Relaxed point defects in Sn3Hf2O10 (Cmmm)

Each is one defect in a periodic cell, named by the atoms that it adds and removes. Nearby atoms may have rearranged, and its site needn't be the most stable one. Unless it was free, the lattice is the bulk crystal's, which may come from another functional.

O in place of one Hf atom (Hf15O81Sn24, charge -3, atomic moments summing to 0.9 μB), loosely relaxed in r2SCAN:
120
Lattice="0 6.78 -6.4162 0 -6.78 -6.4162 -16.949 -3.39 0" pbc="T T T"
Sn -13.563 -3.424 -11.263
O -10.864 -2.043 -11.282
O -3.332 -2.084 -11.239
O -13.632 -1.327 -11.235
O -6.743 -1.334 -11.238
O -0.034 -1.34 -11.232
Sn -3.375 -0.018 -11.239
O -0.04 1.304 -11.233
O -9.501 -1.975 -11.148
Hf -10.179 -3.494 -9.68
O -11.527 -0.037 -9.687
O -8.829 0.007 -9.672
O -12.304 -3.464 -9.608
O -8.034 -3.474 -9.593
Sn -16.947 -3.405 -9.634
O -14.908 -3.401 -9.645
O -5.402 -3.398 -9.624
Sn -3.385 -3.403 -9.636
O -1.317 -3.407 -9.635
O -15.654 -0.024 -9.636
Sn -13.566 -0.023 -9.639
Hf -6.796 -0.019 -9.645
O -4.674 -0.022 -9.639
O -2.054 -0.018 -9.632
O -10.171 1.967 -8.266
Hf -10.19 -6.816 -8.052
O -10.167 -2.063 -8.068
O -13.655 -5.479 -8.022
O -6.703 -5.489 -8.024
O -10.168 -4.681 -8.034
O -3.347 -4.727 -8.028
Sn -13.583 -3.412 -8.027
Hf -6.747 -3.413 -8.043
Sn -0.001 -3.409 -8.033
O -3.339 -2.084 -8.028
O -13.614 -1.34 -8.03
O -6.741 -1.333 -8.037
O -0.009 -1.335 -8.028
Sn -3.375 -0.014 -8.032
Hf -10.187 0.061 -8.046
O -13.625 1.281 -8.048
O -6.718 1.289 -8.049
O -0.014 1.3 -8.028
O -3.342 2.052 -8.035
Hf -6.827 3.371 -7.994
Sn -0.004 3.374 -8.035
O -11.527 -6.687 -6.451
Hf -10.157 -3.303 -6.45
O -15.653 -6.804 -6.425
Sn -13.564 -6.802 -6.425
Hf -6.8 -6.812 -6.432
O -4.678 -6.805 -6.426
O -2.061 -6.797 -6.428
O -8.844 -6.713 -6.445
O -14.904 -3.406 -6.419
O -12.276 -3.394 -6.427
O -8.053 -3.394 -6.434
O -5.406 -3.402 -6.418
Sn -3.38 -3.404 -6.426
O -1.313 -3.402 -6.428
O -15.653 -0.025 -6.433
Sn -13.563 -0.009 -6.429
O -11.526 -0.011 -6.441
O -8.838 -0.009 -6.448
Hf -6.801 -0.005 -6.437
O -4.675 -0.02 -6.431
O -2.052 -0.016 -6.427
Sn 0 -0.016 -6.422
O -12.35 3.345 -6.414
O -7.958 3.348 -6.429
O -14.957 3.368 -6.429
O -5.394 3.375 -6.427
Sn -3.384 3.376 -6.428
O -1.316 3.365 -6.428
Sn -0.012 6.764 -6.425
Hf -10.19 -6.621 -4.856
O -10.168 -4.668 -4.868
O -10.161 -2.053 -4.852
Hf -6.825 3.356 -4.858
O -13.619 -5.473 -4.823
O -6.729 -5.482 -4.834
O -3.342 -4.729 -4.826
Sn -13.57 -3.401 -4.813
Hf -6.765 -3.402 -4.812
Sn -0.002 -3.41 -4.823
O -3.335 -2.084 -4.827
O -13.62 -1.335 -4.829
O -6.737 -1.33 -4.838
O -0.009 -1.335 -4.82
Sn -3.375 -0.014 -4.824
Hf -10.188 0.052 -4.842
O -13.664 1.278 -4.815
O -6.705 1.284 -4.825
O -0.012 1.301 -4.821
O -3.339 2.052 -4.822
Sn -0.001 3.374 -4.825
O -10.126 1.987 -4.669
Sn -16.942 -3.405 -3.212
O -14.897 -3.406 -3.2
O -12.286 -3.386 -3.226
O -8.052 -3.39 -3.239
O -5.41 -3.402 -3.24
Sn -3.391 -3.403 -3.22
O -1.319 -3.41 -3.222
O -15.657 -0.029 -3.219
Sn -13.569 -0.017 -3.216
O -11.543 0.014 -3.235
O -8.817 0.002 -3.23
Hf -6.799 -0.019 -3.223
O -4.671 -0.025 -3.222
O -2.051 -0.015 -3.222
Hf -10.171 -3.329 -3.091
O -10.158 -1.955 -1.741
Sn -13.538 -3.408 -1.58
O -3.336 -2.084 -1.618
O -13.623 -1.32 -1.617
O -6.737 -1.328 -1.621
O -0.038 -1.34 -1.618
Sn -3.377 -0.017 -1.618
O -0.039 1.305 -1.616

O in place of one Hf atom (Hf15O81Sn24, charge +1, atomic moments summing to 0.7 μB), loosely relaxed in r2SCAN:
120
Lattice="0 6.78 -6.4162 0 -6.78 -6.4162 -16.949 -3.39 0" pbc="T T T"
O -10.562 -2.17 -11.39
O -6.738 -1.348 -11.262
O -16.895 -4.699 -11.229
O -16.885 -2.08 -11.23
O -3.379 -2.076 -11.229
O -13.605 -1.333 -11.221
Sn -3.374 -0.003 -11.234
Sn -13.644 -3.384 -11.107
O -8.073 -3.355 -9.651
O -8.874 -0.156 -9.716
O -11.512 -0.067 -9.671
Hf -10.148 -3.507 -9.61
O -14.919 -3.402 -9.551
O -12.268 -3.385 -9.584
O -5.418 -3.412 -9.606
Sn -3.35 -3.393 -9.622
O -1.288 -3.391 -9.627
O -15.62 0.022 -9.617
Sn -13.56 -0.002 -9.619
Hf -6.801 -0.032 -9.642
O -4.709 -0.004 -9.633
O -2.068 0 -9.633
Sn -0.024 0 -9.612
O -10.097 1.974 -8.203
O -10.169 -2.082 -8.05
Hf -6.703 3.369 -8.078
Sn -16.943 -6.778 -8.015
Hf -10.129 -6.722 -8.003
O -13.551 -5.476 -8.018
O -6.794 -5.473 -8.026
O -10.17 -4.689 -7.997
O -3.352 -4.711 -8.022
Sn -13.571 -3.389 -7.985
Hf -6.77 -3.397 -8.015
O -3.363 -2.072 -8.024
O -13.587 -1.307 -8.011
O -6.754 -1.327 -8.032
O -0.019 -1.318 -8.015
Sn -16.933 0.001 -8.014
Hf -10.179 0.021 -8.032
Sn -3.379 -0.002 -8.026
O -13.498 1.345 -8.002
O -6.841 1.314 -8.037
O -0.003 1.321 -8.014
O -3.366 2.071 -8.032
O -8.863 -6.869 -6.4
O -15.625 -6.772 -6.417
Sn -13.568 -6.785 -6.411
O -11.512 -6.771 -6.426
Hf -6.757 -6.786 -6.425
O -4.688 -6.778 -6.425
O -2.045 -6.786 -6.414
O -14.891 -3.401 -6.412
O -12.247 -3.375 -6.41
O -8.081 -3.386 -6.423
O -5.434 -3.405 -6.429
Sn -3.369 -3.391 -6.42
O -1.299 -3.409 -6.412
Hf -10.164 -3.263 -6.42
O -8.846 -0.053 -6.438
O -15.612 0.02 -6.412
Sn -13.548 -0.001 -6.406
O -11.495 -0.024 -6.427
Hf -6.777 -0.021 -6.432
O -4.7 0.011 -6.423
O -2.067 0.006 -6.421
Sn -0.01 0 -6.415
Sn -16.928 3.389 -6.414
O -14.757 3.363 -6.411
O -5.419 3.352 -6.433
Sn -3.359 3.386 -6.422
O -1.293 3.407 -6.414
O -8.075 3.545 -6.423
O -12.085 3.553 -6.268
O -10.775 3.882 -6.108
O -10.17 -4.695 -4.861
Sn -16.936 -6.777 -4.812
Hf -10.211 -6.65 -4.834
O -13.552 -5.471 -4.811
O -6.801 -5.477 -4.818
O -3.365 -4.712 -4.817
Sn -13.574 -3.395 -4.833
Hf -6.764 -3.395 -4.833
O -16.946 -2.069 -4.815
O -10.159 -2.079 -4.807
O -3.365 -2.071 -4.818
O -13.574 -1.315 -4.803
O -6.751 -1.321 -4.824
O -0.01 -1.317 -4.815
Sn -16.931 -0.001 -4.813
Hf -10.137 0.008 -4.838
Sn -3.371 -0.001 -4.818
O -13.512 1.339 -4.8
O -6.813 1.319 -4.833
O -3.369 2.072 -4.811
Hf -6.684 3.368 -4.783
O -10.193 1.951 -4.607
O -14.909 -3.4 -3.256
O -12.269 -3.424 -3.23
Hf -10.145 -3.449 -3.161
O -8.059 -3.356 -3.219
O -5.414 -3.402 -3.236
Sn -3.349 -3.391 -3.218
O -1.287 -3.393 -3.207
O -11.499 -0.072 -3.17
O -15.622 0.005 -3.203
Sn -13.569 -0.013 -3.197
O -8.824 -0.032 -3.185
Hf -6.775 -0.021 -3.215
O -4.689 0.005 -3.209
O -2.058 0 -3.208
Sn -0.015 0 -3.216
O -10.463 -1.932 -1.848
Sn -13.626 -3.395 -1.698
O -16.899 -4.698 -1.597
O -16.89 -2.08 -1.597
O -3.367 -2.075 -1.611
O -13.571 -1.354 -1.589
O -6.76 -1.343 -1.595
Sn -3.36 -0.002 -1.605

O in place of one Sn atom (Hf16O81Sn23, charge -2), loosely relaxed in r2SCAN:
120
Lattice="0 6.78 -6.4162 0 -6.78 -6.4162 -16.949 -3.39 0" pbc="T T T"
O -14.238 -3.979 -11.567
O -13.6 -1.264 -11.265
O -3.376 -2.071 -11.213
O -10.14 -2.042 -11.243
O -0.091 -1.357 -11.198
O -6.751 -1.297 -11.229
Sn -3.39 -0.003 -11.21
O -0.013 1.277 -11.232
Sn -13.578 -0.058 -9.7
O -8.835 0.02 -9.655
O -1.325 -3.456 -9.601
Sn -16.944 -3.412 -9.58
Hf -10.269 -3.37 -9.64
O -8.063 -3.377 -9.632
O -5.435 -3.373 -9.616
Sn -3.39 -3.393 -9.612
O -15.678 -0.01 -9.603
O -11.478 0.021 -9.627
Hf -6.78 0.017 -9.628
O -4.691 -0.003 -9.602
O -2.07 0.007 -9.624
O -15.019 -3.399 -9.391
O -12.143 -3.446 -9.405
Sn -13.591 -3.395 -8.071
O -13.574 1.295 -8.117
O -10.057 2.085 -8.072
Hf -10.171 -6.747 -8.032
O -13.602 -5.494 -7.982
O -6.761 -5.448 -8.02
O -10.056 -4.696 -8
O -3.392 -4.715 -8.009
Hf -6.805 -3.372 -8.034
Sn -0.019 -3.408 -7.992
O -3.358 -2.073 -8.01
O -10.08 -2.032 -8.012
O -0.137 -1.355 -7.962
O -13.564 -1.313 -8.048
O -6.772 -1.296 -8.021
Hf -10.162 0.027 -8.046
Sn -3.348 -0.001 -8.005
O -6.756 1.334 -8.025
O -0.148 1.313 -7.966
O -3.382 2.07 -8.007
Hf -6.777 3.409 -8.014
Sn -0.03 3.357 -8.013
O -12.109 3.387 -6.671
O -11.483 -6.755 -6.455
Sn -13.58 -0.008 -6.517
O -15.672 -6.762 -6.411
Sn -13.572 -6.811 -6.391
O -8.842 -6.77 -6.423
Hf -6.79 -6.767 -6.419
O -4.701 -6.788 -6.411
O -2.096 -6.781 -6.407
Sn -16.945 -3.408 -6.394
Hf -10.186 -3.361 -6.439
O -8.065 -3.365 -6.398
O -5.431 -3.37 -6.433
Sn -3.389 -3.39 -6.407
O -1.338 -3.448 -6.387
O -14.898 -3.333 -6.389
O -12.249 -3.333 -6.411
O -15.665 -0.031 -6.425
O -11.509 0.04 -6.444
O -8.844 0.032 -6.413
Hf -6.778 0.019 -6.42
O -4.69 0 -6.414
O -2.071 -0.004 -6.378
O -14.88 2.987 -6.43
Hf -10.221 3.421 -6.433
O -8.05 3.413 -6.424
O -5.43 3.41 -6.42
Sn -3.391 3.392 -6.405
O -1.336 3.4 -6.394
Sn -0.058 6.721 -6.37
O -13.723 1.372 -4.964
Sn -16.943 -6.816 -4.8
Hf -10.203 -6.77 -4.828
O -13.569 -5.395 -4.825
O -6.739 -5.447 -4.818
O -10.143 -4.688 -4.833
O -3.412 -4.714 -4.804
Sn -13.568 -3.352 -4.828
Hf -6.743 -3.371 -4.823
O -3.382 -2.071 -4.8
O -10.139 -2.035 -4.83
O -6.75 -1.296 -4.814
O -0.019 -1.334 -4.785
O -13.569 -1.221 -4.82
Hf -10.197 0.042 -4.837
Sn -3.376 0 -4.798
O -6.744 1.334 -4.817
O -0.015 1.302 -4.782
O -10.133 2.09 -4.835
O -3.392 2.071 -4.801
Hf -6.794 3.409 -4.809
Sn -0.011 3.366 -4.801
O -12.211 -3.328 -3.271
Sn -16.933 -3.409 -3.183
O -14.872 -3.36 -3.191
Hf -10.137 -3.364 -3.227
O -8.048 -3.369 -3.233
O -5.426 -3.375 -3.201
Sn -3.386 -3.395 -3.199
O -1.336 -3.409 -3.211
O -15.664 0.008 -3.195
Sn -13.602 0.036 -3.177
O -8.854 0.033 -3.242
Hf -6.795 0.024 -3.215
O -4.699 0.003 -3.204
O -2.061 0.01 -3.187
O -11.535 0.066 -3.227
O -10.07 -2.027 -1.658
Sn -13.483 -3.405 -1.632
O -3.368 -2.07 -1.598
O -13.633 -1.333 -1.613
O -6.764 -1.296 -1.616
O -0.046 -1.339 -1.588
Sn -3.39 -0.003 -1.6
O -16.893 -2.115 -1.544

O in place of one Sn atom (Hf16O81Sn23, charge -4), loosely relaxed in r2SCAN:
120
Lattice="0 6.78 -6.4162 0 -6.78 -6.4162 -16.949 -3.39 0" pbc="T T T"
O -9.732 -2.1 -11.228
O -3.414 -2.105 -11.229
O -11.858 -1.64 -11.229
O -13.312 -1.27 -11.229
O -6.745 -1.344 -11.229
O -0.091 -1.349 -11.229
Sn -3.381 -0.038 -11.23
O -0.154 1.299 -11.229
O -8.868 -0.008 -9.657
O -8.049 -3.464 -9.601
Sn -16.936 -3.411 -9.626
Hf -10.267 -3.365 -9.629
O -5.45 -3.414 -9.617
Sn -3.411 -3.421 -9.626
O -1.364 -3.404 -9.63
O -15.662 -0.077 -9.643
Sn -13.574 0.029 -9.571
Hf -6.831 -0.03 -9.635
O -4.71 -0.035 -9.624
O -2.085 -0.048 -9.623
O -15.001 -3.278 -9.519
O -11.51 0.207 -9.504
O -12.113 -3.526 -9.283
Sn -13.654 -3.376 -8.094
Hf -10.137 -6.751 -8.033
O -13.735 -5.463 -8.026
O -6.761 -5.496 -8.008
O -9.973 -4.698 -8.02
O -3.398 -4.746 -8.022
Hf -6.814 -3.419 -8.018
Sn -0.026 -3.427 -8.023
O -3.404 -2.105 -8.017
O -10.084 -2.041 -7.991
O -0.088 -1.365 -7.993
O -13.561 -1.282 -7.979
O -6.788 -1.338 -8.016
Hf -10.136 0.029 -8.007
Sn -3.377 -0.036 -8.026
O -13.733 1.317 -8.017
O -6.76 1.284 -8.035
O -0.166 1.302 -7.99
O -3.398 2.035 -8.021
O -9.976 2.083 -8.021
Hf -6.813 3.362 -8.019
Sn -0.025 3.353 -8.02
O -12.116 3.252 -6.752
Sn -13.573 -6.75 -6.471
O -11.51 -6.571 -6.537
O -15.002 3.504 -6.525
O -15.662 -6.856 -6.399
O -8.867 -6.789 -6.384
Hf -6.831 -6.809 -6.406
O -4.711 -6.814 -6.419
O -2.085 -6.829 -6.419
O -14.927 -3.391 -6.403
O -12.279 -3.434 -6.409
Hf -10.234 -3.428 -6.42
O -8.079 -3.397 -6.389
O -5.439 -3.421 -6.419
Sn -3.399 -3.427 -6.419
O -1.347 -3.407 -6.415
O -15.699 -0.066 -6.419
O -2.091 -0.052 -6.406
O -11.487 0.012 -6.445
O -8.83 0.009 -6.367
Hf -6.794 -0.014 -6.413
O -4.702 -0.032 -6.424
Sn -0.014 -0.024 -6.416
Sn -13.587 0.051 -6.38
O -8.05 3.314 -6.44
Sn -16.937 3.369 -6.415
Hf -10.269 3.415 -6.412
O -5.448 3.365 -6.424
Sn -3.41 3.359 -6.416
O -1.363 3.375 -6.412
Hf -10.352 -6.907 -4.814
O -13.646 -5.471 -4.813
O -6.748 -5.486 -4.812
O -10.183 -4.735 -4.812
O -3.397 -4.744 -4.813
Sn -13.587 -3.397 -4.812
Hf -6.786 -3.412 -4.813
Sn -0.027 -3.439 -4.813
O -10.177 -2.082 -4.813
O -3.406 -2.108 -4.813
O -13.558 -1.37 -4.813
O -0.04 -1.357 -4.812
O -6.733 -1.335 -4.813
Hf -10.244 0.017 -4.813
Sn -3.393 -0.036 -4.813
O -13.618 1.247 -4.813
O -6.721 1.295 -4.812
O -0.084 1.291 -4.813
O -3.406 2.033 -4.813
O -10.18 2.07 -4.812
Hf -6.846 3.372 -4.814
Sn -0.029 3.377 -4.813
O -8.831 0.006 -3.258
O -14.926 -3.389 -3.222
O -12.278 -3.434 -3.214
Hf -10.232 -3.427 -3.206
O -8.078 -3.395 -3.234
O -5.441 -3.42 -3.206
Sn -3.399 -3.427 -3.208
O -1.347 -3.407 -3.211
O -15.699 -0.069 -3.206
O -2.091 -0.052 -3.22
Sn -13.588 0.049 -3.246
O -11.486 0.014 -3.181
Hf -6.794 -0.016 -3.212
O -4.702 -0.033 -3.203
Sn -0.014 -0.023 -3.209
O -3.404 -2.106 -1.61
O -10.087 -2.041 -1.633
O -0.088 -1.365 -1.632
O -13.558 -1.282 -1.647
O -6.787 -1.338 -1.607
Sn -3.377 -0.036 -1.6
O -0.168 1.302 -1.635
Sn -13.652 -3.375 -1.531

O in place of one Sn atom (Hf16O81Sn23, charge -1, atomic moments summing to 0.9 μB), loosely relaxed in r2SCAN:
120
Lattice="0 6.78 -6.4162 0 -6.78 -6.4162 -16.949 -3.39 0" pbc="T T T"
Sn -0.084 -0.041 -12.784
O -14.061 -3.947 -11.539
O -13.622 -1.276 -11.254
O -3.363 -2.068 -11.215
O -10.153 -2.045 -11.246
O -0.074 -1.351 -11.208
O -6.763 -1.297 -11.231
Sn -3.411 0.001 -11.213
O -0.012 1.288 -11.23
Sn -13.582 -0.055 -9.7
O -8.853 0.018 -9.651
Hf -10.265 -3.371 -9.643
O -8.071 -3.377 -9.629
O -5.437 -3.372 -9.62
Sn -3.391 -3.389 -9.613
O -1.313 -3.445 -9.601
O -15.675 0.004 -9.61
O -11.496 0.018 -9.623
Hf -6.795 0.016 -9.627
O -4.704 -0.002 -9.604
O -2.085 0.013 -9.622
Sn -0.036 -0.019 -9.6
O -15.007 -3.476 -9.484
O -12.161 -3.459 -9.447
Sn -13.564 -3.415 -8.08
O -13.605 -1.338 -8.068
O -13.601 1.29 -8.101
O -10.081 2.085 -8.071
Hf -10.173 -6.749 -8.027
O -13.609 -5.506 -7.982
O -6.768 -5.449 -8.022
O -10.08 -4.697 -8.003
O -3.383 -4.711 -8.012
Hf -6.802 -3.372 -8.035
Sn -0.011 -3.401 -7.994
O -3.354 -2.068 -8.012
O -10.104 -2.036 -8.015
O -6.779 -1.296 -8.019
O -0.097 -1.339 -7.983
Hf -10.169 0.026 -8.044
Sn -3.373 0.003 -8.003
O -6.763 1.334 -8.024
O -0.067 1.309 -7.996
O -3.377 2.073 -8.009
Hf -6.772 3.408 -8.013
Sn -0.015 3.369 -8.013
O -12.131 3.356 -6.642
O -11.498 -6.761 -6.451
Sn -13.583 -0.036 -6.527
O -15.671 -6.752 -6.408
Sn -13.577 -6.818 -6.376
O -8.858 -6.769 -6.42
Hf -6.8 -6.766 -6.419
O -4.709 -6.784 -6.414
O -2.106 -6.777 -6.407
Sn -16.944 -3.402 -6.399
Hf -10.171 -3.363 -6.439
O -8.068 -3.369 -6.4
O -5.431 -3.37 -6.432
Sn -3.389 -3.387 -6.409
O -1.331 -3.432 -6.394
O -14.889 -3.343 -6.425
O -12.251 -3.327 -6.418
O -15.653 -0.024 -6.419
O -11.533 0.041 -6.437
O -8.86 0.031 -6.415
Hf -6.785 0.02 -6.419
O -4.693 0.003 -6.406
O -2.063 0.008 -6.394
Hf -10.213 3.417 -6.431
O -8.061 3.41 -6.428
O -5.431 3.409 -6.416
Sn -3.39 3.394 -6.406
O -1.322 3.39 -6.404
O -14.832 3.019 -6.311
O -13.763 1.418 -4.941
Hf -10.211 -6.77 -4.826
O -13.571 -5.4 -4.823
O -6.749 -5.447 -4.816
O -10.156 -4.69 -4.831
O -3.4 -4.71 -4.804
Sn -13.567 -3.359 -4.84
Hf -6.742 -3.372 -4.822
Sn 0.001 -3.408 -4.8
O -16.942 -2.086 -4.787
O -3.367 -2.067 -4.803
O -10.147 -2.037 -4.832
O -6.759 -1.296 -4.815
O -0.007 -1.322 -4.789
O -13.588 -1.207 -4.82
Hf -10.195 0.037 -4.833
Sn -3.368 0.003 -4.8
O -6.756 1.334 -4.816
O -10.145 2.087 -4.835
O -3.372 2.074 -4.801
Hf -6.799 3.408 -4.809
Sn -0.008 3.365 -4.802
O -12.214 -3.321 -3.281
Sn -16.927 -3.402 -3.183
O -14.861 -3.356 -3.192
Hf -10.126 -3.365 -3.229
O -8.052 -3.368 -3.23
O -5.425 -3.372 -3.203
Sn -3.385 -3.389 -3.199
O -1.328 -3.396 -3.202
O -15.648 0.012 -3.198
O -8.867 0.028 -3.238
Hf -6.798 0.021 -3.215
O -4.698 0.005 -3.21
O -2.05 0.009 -3.181
O -11.549 0.053 -3.225
Sn -13.593 -0.025 -3.135
O -10.099 -2.033 -1.651
O -16.934 -4.711 -1.568
Sn -13.463 -3.424 -1.647
O -3.361 -2.066 -1.596
O -13.643 -1.364 -1.58
O -6.77 -1.296 -1.614
Sn -3.399 0.001 -1.603
O -16.872 -2.11 -1.538

O in place of one Sn atom (Hf16O81Sn23, charge -3, atomic moments summing to 0.9 μB), loosely relaxed in r2SCAN:
120
Lattice="0 6.78 -6.4162 0 -6.78 -6.4162 -16.949 -3.39 0" pbc="T T T"
O -9.975 -2.14 -11.229
O -3.413 -2.087 -11.229
O -12.277 -1.751 -11.227
O -6.746 -1.363 -11.229
O -13.591 -1.308 -11.225
O -0.08 -1.316 -11.229
Sn -3.375 -0.02 -11.229
O -0.121 1.334 -11.229
O -8.877 -0.051 -9.676
Hf -10.215 -3.455 -9.616
O -8.037 -3.463 -9.623
Sn -16.915 -3.383 -9.625
O -5.435 -3.424 -9.607
Sn -3.398 -3.404 -9.625
O -1.354 -3.381 -9.635
O -15.665 -0.01 -9.637
Hf -6.819 -0.046 -9.633
O -4.707 -0.024 -9.624
O -2.065 -0.022 -9.625
O -14.985 -3.282 -9.521
O -11.536 0.042 -9.541
Sn -13.608 0.098 -9.547
O -12.094 -3.367 -9.327
O -13.636 -5.413 -8.055
Sn -13.647 -3.33 -8.106
Hf -10.134 -6.835 -8.03
O -6.776 -5.512 -8.01
O -10.041 -4.769 -7.996
O -3.382 -4.729 -8.019
Hf -6.803 -3.434 -8.018
Sn -0.034 -3.392 -8.028
O -10.036 -2.102 -7.984
O -3.394 -2.088 -8.017
O -6.785 -1.356 -8.019
O -0.087 -1.335 -7.995
O -13.6 -1.241 -7.983
Hf -10.133 -0.054 -8.01
Sn -3.368 -0.018 -8.028
O -6.775 1.268 -8.032
O -0.135 1.335 -7.99
O -13.641 1.365 -7.988
O -10.034 2.011 -8.047
O -3.382 2.052 -8.022
Hf -6.805 3.346 -8.023
Sn -0.034 3.388 -8.013
O -12.092 3.403 -6.726
Sn -13.609 -6.683 -6.496
O -11.538 -6.746 -6.496
O -14.984 3.499 -6.522
O -15.665 -6.789 -6.404
O -8.878 -6.831 -6.365
Hf -6.82 -6.826 -6.408
O -4.708 -6.804 -6.418
O -2.065 -6.802 -6.416
Hf -10.22 -3.455 -6.42
O -14.91 -3.399 -6.406
O -12.274 -3.418 -6.424
O -8.079 -3.44 -6.391
O -5.44 -3.425 -6.421
Sn -3.398 -3.408 -6.417
O -1.345 -3.387 -6.416
O -15.685 -0.014 -6.42
O -11.479 -0.037 -6.449
O -8.836 -0.027 -6.38
Hf -6.786 -0.037 -6.415
O -4.697 -0.025 -6.426
O -2.082 -0.022 -6.407
Sn -0.005 0.003 -6.418
Sn -13.581 0.065 -6.369
Hf -10.217 3.324 -6.427
O -8.038 3.317 -6.417
O -5.435 3.356 -6.434
Sn -3.398 3.375 -6.417
O -1.354 3.399 -6.406
Hf -10.336 -6.91 -4.81
O -13.59 -5.464 -4.815
O -6.752 -5.508 -4.812
O -10.206 -4.782 -4.813
O -3.389 -4.728 -4.813
Sn -13.583 -3.376 -4.814
Hf -6.779 -3.432 -4.812
Sn -0.039 -3.401 -4.812
O -10.164 -2.124 -4.813
O -3.401 -2.089 -4.813
O -13.58 -1.356 -4.813
O -6.743 -1.355 -4.812
O -0.037 -1.326 -4.813
Hf -10.235 -0.04 -4.812
Sn -3.384 -0.017 -4.813
O -13.535 1.272 -4.813
O -6.726 1.273 -4.812
O -0.051 1.321 -4.813
O -10.167 2.012 -4.812
O -3.401 2.051 -4.812
Hf -6.781 3.347 -4.813
Sn -0.018 3.409 -4.812
Sn -13.581 0.064 -3.258
Hf -10.221 -3.455 -3.205
O -14.91 -3.399 -3.221
O -12.274 -3.419 -3.205
O -8.079 -3.439 -3.235
O -5.44 -3.425 -3.203
Sn -3.399 -3.408 -3.208
O -1.345 -3.387 -3.209
O -15.684 -0.014 -3.205
O -11.48 -0.039 -3.176
O -8.836 -0.026 -3.243
Hf -6.787 -0.037 -3.21
O -4.697 -0.025 -3.199
O -2.082 -0.022 -3.219
Sn -0.005 0.003 -3.207
O -10.035 -2.102 -1.642
O -3.395 -2.088 -1.608
O -6.785 -1.356 -1.606
O -0.087 -1.334 -1.631
O -13.602 -1.241 -1.642
Sn -3.368 -0.018 -1.597
O -0.135 1.335 -1.636
Sn -13.648 -3.332 -1.521
Sn -16.915 -3.383 -0.001

O in place of one Sn atom (Hf16O81Sn23, charge +1, atomic moments summing to 0.8 μB), loosely relaxed in r2SCAN:
120
Lattice="0 6.78 -6.4162 0 -6.78 -6.4162 -16.949 -3.39 0" pbc="T T T"
O -0.029 -1.3 -11.262
Sn -13.583 -3.389 -11.242
O -16.918 -2.059 -11.241
O -10.123 -2.093 -11.222
O -13.576 -1.321 -11.238
O -6.746 -1.341 -11.22
Sn -3.349 0.047 -11.247
O -3.283 -1.98 -11.116
O -1.32 -3.422 -9.655
O -15.612 0.037 -9.66
Sn -16.944 -3.371 -9.641
O -14.889 -3.4 -9.631
O -12.265 -3.384 -9.632
Hf -10.216 -3.403 -9.608
O -8.115 -3.4 -9.55
O -5.459 -3.359 -9.607
Sn -3.385 -3.309 -9.616
Sn -13.549 0.001 -9.636
O -11.492 -0.02 -9.63
O -8.845 -0.014 -9.612
Hf -6.776 -0.014 -9.608
O -4.687 0.035 -9.61
O -2.045 0.016 -9.616
O -3.668 1.979 -8.208
O -3.402 -4.706 -8.078
Sn -16.901 0.035 -8.07
Hf -6.735 3.372 -8.08
Sn -16.944 -6.767 -8.042
Hf -10.172 -6.793 -8.011
O -13.546 -5.46 -8.026
O -6.763 -5.476 -8.017
O -10.183 -4.721 -8.011
Sn -13.583 -3.389 -8.022
Hf -6.746 -3.403 -7.973
O -10.178 -2.087 -8.011
O -3.361 -2.088 -7.975
O -16.928 -2.045 -8.028
O -13.58 -1.317 -8.028
O -6.769 -1.326 -8
O -0.034 -1.301 -8.036
Sn -3.36 -0.065 -8.028
Hf -10.183 -0.016 -8.016
O -13.544 1.32 -8.029
O -6.755 1.316 -8.007
O -10.15 2.06 -8.012
O -1.316 3.264 -6.469
O -15.629 -6.751 -6.437
Sn -13.56 -6.779 -6.423
O -11.493 -6.803 -6.406
O -8.838 -6.791 -6.416
Hf -6.746 -6.783 -6.404
O -4.679 -6.725 -6.419
O -2.047 -6.677 -6.44
Sn -0.001 -6.745 -6.441
Sn -3.358 -3.466 -6.418
Sn -16.942 -3.373 -6.437
O -14.887 -3.4 -6.423
O -12.25 -3.383 -6.416
Hf -10.171 -3.404 -6.407
O -8.082 -3.403 -6.401
O -5.423 -3.411 -6.398
O -1.3 -3.404 -6.442
O -15.626 0.05 -6.437
Sn -13.557 0.001 -6.422
O -11.497 -0.012 -6.406
O -8.858 -0.015 -6.417
Hf -6.792 -0.003 -6.401
O -4.704 -0.023 -6.432
O -2.069 0.11 -6.436
O -14.884 3.379 -6.432
O -12.227 3.392 -6.417
Hf -10.148 3.377 -6.414
O -7.995 3.392 -6.426
O -5.319 3.182 -6.219
O -3.951 3.032 -6.011
O -3.331 -2.081 -4.874
O -16.92 -2.031 -4.859
Sn -3.39 -0.061 -4.865
O -3.693 2.179 -4.899
Sn -16.939 -6.767 -4.84
Hf -10.16 -6.793 -4.813
O -13.543 -5.459 -4.821
O -6.77 -5.474 -4.792
O -10.151 -4.719 -4.799
O -3.357 -4.677 -4.774
Sn -13.576 -3.39 -4.818
Hf -6.752 -3.403 -4.816
O -10.146 -2.089 -4.799
O -13.582 -1.317 -4.816
O -6.77 -1.329 -4.807
O -0.037 -1.293 -4.833
Sn -16.928 0.039 -4.818
Hf -10.171 -0.015 -4.803
O -13.553 1.322 -4.818
O -6.823 1.308 -4.782
O -10.133 2.064 -4.805
Hf -6.886 3.375 -4.694
O -4.69 0.05 -3.275
O -2.073 0.162 -3.307
O -14.888 -3.397 -3.22
O -12.243 -3.386 -3.211
Hf -10.178 -3.403 -3.198
O -8.053 -3.399 -3.165
O -5.422 -3.366 -3.236
O -1.282 -3.409 -3.225
Sn -3.34 -3.279 -3.189
O -15.631 0.041 -3.22
Sn -13.559 0.002 -3.213
O -11.495 -0.012 -3.207
O -8.847 -0.029 -3.192
Hf -6.772 -0.022 -3.194
Sn -0.004 0.037 -3.241
O -3.34 -2.003 -1.685
Sn -13.57 -3.389 -1.61
O -16.917 -2.053 -1.636
O -10.144 -2.09 -1.594
O -13.573 -1.319 -1.612
O -6.694 -1.346 -1.573
O -0.047 -1.29 -1.63
Sn -3.357 -0.018 -1.634
